Relaxed crystal structures

Ba2CuO2Br (R-3m), relaxed in HSEsol:
{"group": "R-3m", "cell": {"a": 4.239, "c": 29.159}, "sites": [["Ba", "6c", 0, 0, 0.2481], ["Cu", "3a", 0, 0, 0], ["O", "6c", 0, 0, 0.0611], ["Br", "3b", 0, 0, 0.5]]}

BaBiO2Br (Cmcm), relaxed in HSEsol:
{"group": "Cmcm", "cell": {"a": 5.912, "b": 13.262, "c": 5.7}, "sites": [["Ba", "4c", 0, 0.3882, 0.25], ["Bi", "4c", 0, 0.074, 0.25], ["Br", "4c", 0, 0.7471, 0.25], ["O", "8e", 0.2234, 0, 0]]}

SrBiO2Br (Cmcm), relaxed in HSEsol:
{"group": "Cmcm", "cell": {"a": 5.731, "b": 12.716, "c": 5.604}, "sites": [["Sr", "4c", 0, 0.3971, 0.25], ["Bi", "4c", 0, 0.0795, 0.25], ["Br", "4c", 0, 0.7446, 0.25], ["O", "8e", 0.231, 0, 0]]}

CaBiO2Br (P21/m), relaxed in HSEsol:
{"group": "P2_1/m", "cell": {"a": 7.708, "b": 4.09, "c": 6.684, "beta": 104.31}, "sites": [["Ca", "2e", 0.4176, 0.75, 0.1614], ["Bi", "2e", 0.9057, 0.75, 0.1674], ["Br", "2e", 0.6927, 0.25, 0.4423], ["O", "2e", 0.9008, 0.25, 0.0253], ["O", "2e", 0.6442, 0.75, -0.0097]]}

Sr3BiO3Br3 (R3m), relaxed in HSEsol:
{"group": "R3m", "cell": {"a": 10.647, "c": 7.325}, "sites": [["Sr", "9b", 0.1269, 0.8731, 0], ["Bi", "3a", 0, 0, 0.3475], ["O", "9b", 0.2422, 0.7578, 0.8458], ["Br", "9b", 0.2011, 0.7989, 0.3854]]}

Ca3BiO3Br3 (R3m), relaxed in HSEsol:
{"group": "R3m", "cell": {"a": 10.102, "c": 7.07}, "sites": [["Ca", "9b", 0.1261, 0.8739, 0], ["Bi", "3a", 0, 0, 0.3526], ["O", "9b", 0.2383, 0.7617, 0.8381], ["Br", "9b", 0.2018, 0.7982, 0.3832]]}

Ba3BiO3Br3 (R3m), relaxed in HSEsol:
{"group": "R3m", "cell": {"a": 11.227, "c": 7.619}, "sites": [["Ba", "9b", 0.128, 0.872, 0], ["Bi", "3a", 0, 0, 0.3439], ["O", "9b", 0.2459, 0.7541, 0.8546], ["Br", "9b", 0.1977, 0.8023, 0.3929]]}

Sr3BiO3Br3 (Cm), relaxed in HSEsol:
{"group": "Cm", "cell": {"a": 6.701, "b": 15.434, "c": 6.39, "beta": 111.35}, "sites": [["Bi", "2a", 0.1, 0, 0.3], ["O", "2a", 0.1954, 0, 0.021], ["O", "4b", 0.8795, 0.0932, 0.1453], ["Sr", "2a", 0.5634, 0, 0.0287], ["Sr", "4b", -0.0196, 0.1336, -0.1475], ["Br", "2a", 0.6824, 0, 0.5542], ["Br", "4b", 0.8871, 0.3266, 0.755]]}

Sr3BiO3Br3 (P31m), relaxed in HSEsol:
{"group": "P31m", "cell": {"a": 6.846, "c": 7.107}, "sites": [["Bi", "1a", 0, 0, 0.28], ["O", "3c", 0.2503, 0, 0.1049], ["Sr", "3c", 0.6654, 0, -0.062], ["Br", "3c", 0.3358, 0, 0.6534]]}

Sr3BiO3Br3 (Pmm2), relaxed in HSEsol:
{"group": "Pmm2", "cell": {"a": 4.041, "b": 8.024, "c": 7.403}, "sites": [["Sr", "1a", 0, 0, 0], ["Sr", "2h", 0.5, 0.2451, 0.4019], ["Bi", "1b", 0, 0.5, 0.1078], ["O", "1d", 0.5, 0.5, 0.2551], ["O", "2g", 0, 0.2397, 0.2215], ["Br", "1a", 0, 0, 0.5707], ["Br", "2h", 0.5, 0.2631, 0.8421]]}
